Relaxed structures: Mg3Zr2Ga3

In Mg3Zr2Ga3, one Mg atom in 12 (site 1 of 3) was replaced by Li, Ag or Cd. All runs used one cell of 32 atoms, in which the atoms and the lattice relaxed.

Mg3Zr2Ga3 (Pmmm), relaxed in HSE06:
{"group": "Pmmm", "cell": {"a": 4.049, "b": 4.23, "c": 8.708}, "sites": [["Ga", "1h", 0.5, 0.5, 0.5], ["Ga", "2s", 0.5, 0, 0.2483], ["Mg", "1a", 0, 0, 0], ["Mg", "1c", 0, 0, 0.5], ["Mg", "1f", 0.5, 0.5, 0], ["Zr", "2r", 0, 0.5, 0.2638]]}

Mg3Zr2Ga3 (Pmmm), relaxed in HSE12:
{"group": "Pmmm", "cell": {"a": 4.048, "b": 4.222, "c": 8.694}, "sites": [["Ga", "1h", 0.5, 0.5, 0.5], ["Ga", "2s", 0.5, 0, 0.2485], ["Mg", "1a", 0, 0, 0], ["Mg", "1c", 0, 0, 0.5], ["Mg", "1f", 0.5, 0.5, 0], ["Zr", "2r", 0, 0.5, 0.2638]]}

Li substituting for Mg (site 1 of 3) in Mg3Zr2Ga3 (Pmmm), 1 in 12, relaxed in r2SCAN:
{"group": "Fmmm", "cell": {"a": 8.451, "b": 16.054, "c": 17.465}, "sites": [["Ga", "16k", 0.25, 0.1252, 0.25], ["Ga", "16m", 0, 0.1237, 0.1227], ["Ga", "16m", 0, 0.1248, 0.3763], ["Li", "4a", 0, 0, 0], ["Mg", "4b", 0, 0, 0.5], ["Mg", "8c", 0, 0.25, 0.25], ["Mg", "8h", 0, 0.246, 0.5], ["Mg", "8i", 0, 0, 0.2496], ["Mg", "16o", 0.2405, 0.1218, 0], ["Zr", "16j", 0.25, 0.25, 0.1317], ["Zr", "16n", 0.2493, 0, 0.3668]]}

Li substituting for Mg (site 1 of 3) in Mg3Zr2Ga3 (Pmmm), 1 in 12, relaxed in PBEsol:
{"group": "Fmmm", "cell": {"a": 8.393, "b": 15.94, "c": 17.367}, "sites": [["Ga", "16k", 0.25, 0.1252, 0.25], ["Ga", "16m", 0, 0.1236, 0.1232], ["Ga", "16m", 0, 0.1248, 0.3756], ["Li", "4a", 0, 0, 0], ["Mg", "4b", 0, 0, 0.5], ["Mg", "8c", 0, 0.25, 0.25], ["Mg", "8h", 0, 0.2458, 0.5], ["Mg", "8i", 0, 0, 0.2495], ["Mg", "16o", 0.2399, 0.1216, 0], ["Zr", "16j", 0.25, 0.25, 0.1317], ["Zr", "16n", 0.2492, 0, 0.3668]]}

Li substituting for Mg (site 1 of 3) in Mg3Zr2Ga3 (Pmmm), 1 in 12, relaxed in HSE06:
{"group": "Fmmm", "cell": {"a": 8.439, "b": 16.088, "c": 17.481}, "sites": [["Ga", "16k", 0.25, 0.1251, 0.25], ["Ga", "16m", 0, 0.1237, 0.1234], ["Ga", "16m", 0, 0.1248, 0.3755], ["Li", "4a", 0, 0, 0], ["Mg", "4b", 0, 0, 0.5], ["Mg", "8c", 0, 0.25, 0.25], ["Mg", "8h", 0, 0.2461, 0.5], ["Mg", "8i", 0, 0, 0.2495], ["Mg", "16o", 0.2404, 0.1217, 0], ["Zr", "16j", 0.25, 0.25, 0.1316], ["Zr", "16n", 0.2492, 0, 0.3669]]}

Ag substituting for Mg (site 1 of 3) in Mg3Zr2Ga3 (Pmmm), 1 in 12, relaxed in r2SCAN:
{"group": "Fmmm", "cell": {"a": 8.438, "b": 16.08, "c": 17.473}, "sites": [["Ag", "4a", 0, 0, 0], ["Ga", "16k", 0.25, 0.1252, 0.25], ["Ga", "16m", 0, 0.1243, 0.3764], ["Ga", "16m", 0, 0.1248, 0.1239], ["Mg", "4b", 0, 0, 0.5], ["Mg", "8c", 0, 0.25, 0.25], ["Mg", "8h", 0, 0.2447, 0.5], ["Mg", "8i", 0, 0, 0.2502], ["Mg", "16o", 0.2378, 0.1215, 0], ["Zr", "16j", 0.25, 0.25, 0.1316], ["Zr", "16n", 0.2493, 0, 0.1332]]}

Ag substituting for Mg (site 1 of 3) in Mg3Zr2Ga3 (Pmmm), 1 in 12, relaxed in PBEsol:
{"group": "Fmmm", "cell": {"a": 8.385, "b": 15.962, "c": 17.362}, "sites": [["Ag", "4a", 0, 0, 0], ["Ga", "16k", 0.25, 0.1252, 0.25], ["Ga", "16m", 0, 0.1243, 0.3757], ["Ga", "16m", 0, 0.1245, 0.124], ["Mg", "4b", 0, 0, 0.5], ["Mg", "8c", 0, 0.25, 0.25], ["Mg", "8h", 0, 0.2449, 0.5], ["Mg", "8i", 0, 0, 0.2501], ["Mg", "16o", 0.238, 0.1216, 0], ["Zr", "16j", 0.25, 0.25, 0.1316], ["Zr", "16n", 0.2493, 0, 0.1331]]}

Ag substituting for Mg (site 1 of 3) in Mg3Zr2Ga3 (Pmmm), 1 in 12, relaxed in HSE06:
{"group": "Fmmm", "cell": {"a": 8.43, "b": 16.119, "c": 17.488}, "sites": [["Ag", "4a", 0, 0, 0], ["Ga", "16k", 0.25, 0.1252, 0.25], ["Ga", "16m", 0, 0.1243, 0.3756], ["Ga", "16m", 0, 0.1247, 0.1244], ["Mg", "4b", 0, 0, 0.5], ["Mg", "8c", 0, 0.25, 0.25], ["Mg", "8h", 0, 0.2454, 0.5], ["Mg", "8i", 0, 0, 0.25], ["Mg", "16o", 0.2389, 0.1217, 0], ["Zr", "16j", 0.25, 0.25, 0.1315], ["Zr", "16n", 0.2497, 0, 0.1331]]}

Cd substituting for Mg (site 1 of 3) in Mg3Zr2Ga3 (Pmmm), 1 in 12, relaxed in r2SCAN:
{"group": "Fmmm", "cell": {"a": 8.449, "b": 16.174, "c": 17.42}, "sites": [["Cd", "4a", 0, 0, 0], ["Ga", "16k", 0.25, 0.125, 0.25], ["Ga", "16m", 0, 0.1244, 0.3767], ["Ga", "16m", 0, 0.1261, 0.125], ["Mg", "4b", 0, 0, 0.5], ["Mg", "8c", 0, 0.25, 0.25], ["Mg", "8h", 0, 0.248, 0.5], ["Mg", "8i", 0, 0, 0.2506], ["Mg", "16o", 0.2458, 0.1242, 0], ["Zr", "16j", 0.25, 0.25, 0.1319], ["Zr", "16n", 0.2483, 0, 0.132]]}

Cd substituting for Mg (site 1 of 3) in Mg3Zr2Ga3 (Pmmm), 1 in 12, relaxed in PBEsol:
{"group": "Fmmm", "cell": {"a": 8.392, "b": 16.053, "c": 17.32}, "sites": [["Cd", "4a", 0, 0, 0], ["Ga", "16k", 0.25, 0.125, 0.25], ["Ga", "16m", 0, 0.1245, 0.376], ["Ga", "16m", 0, 0.1259, 0.1253], ["Mg", "4b", 0, 0, 0.5], ["Mg", "8c", 0, 0.25, 0.25], ["Mg", "8h", 0, 0.248, 0.5], ["Mg", "8i", 0, 0, 0.2506], ["Mg", "16o", 0.2456, 0.1242, 0], ["Zr", "16j", 0.25, 0.25, 0.132], ["Zr", "16n", 0.2483, 0, 0.132]]}

Cd substituting for Mg (site 1 of 3) in Mg3Zr2Ga3 (Pmmm), 1 in 12, relaxed in HSE06:
{"group": "Fmmm", "cell": {"a": 8.443, "b": 16.218, "c": 17.424}, "sites": [["Cd", "4a", 0, 0, 0], ["Ga", "16k", 0.25, 0.125, 0.25], ["Ga", "16m", 0, 0.1245, 0.3759], ["Ga", "16m", 0, 0.126, 0.1254], ["Mg", "4b", 0, 0, 0.5], ["Mg", "8c", 0, 0.25, 0.25], ["Mg", "8h", 0, 0.2486, 0.5], ["Mg", "8i", 0, 0, 0.2505], ["Mg", "16o", 0.2466, 0.1244, 0], ["Zr", "16j", 0.25, 0.25, 0.1319], ["Zr", "16n", 0.2486, 0, 0.1319]]}

Cd substituting for Mg (site 1 of 3) in Mg3Zr2Ga3 (Pmmm), 1 in 12, relaxed in HSE12:
{"group": "Fmmm", "cell": {"a": 8.428, "b": 16.219, "c": 17.393}, "sites": [["Cd", "4a", 0, 0, 0], ["Ga", "16k", 0.25, 0.125, 0.25], ["Ga", "16m", 0, 0.1245, 0.3758], ["Ga", "16m", 0, 0.1259, 0.1255], ["Mg", "4b", 0, 0, 0.5], ["Mg", "8c", 0, 0.25, 0.25], ["Mg", "8h", 0, 0.2487, 0.5], ["Mg", "8i", 0, 0, 0.2505], ["Mg", "16o", 0.2468, 0.1244, 0], ["Zr", "16j", 0.25, 0.25, 0.1318], ["Zr", "16n", 0.2486, 0, 0.1319]]}
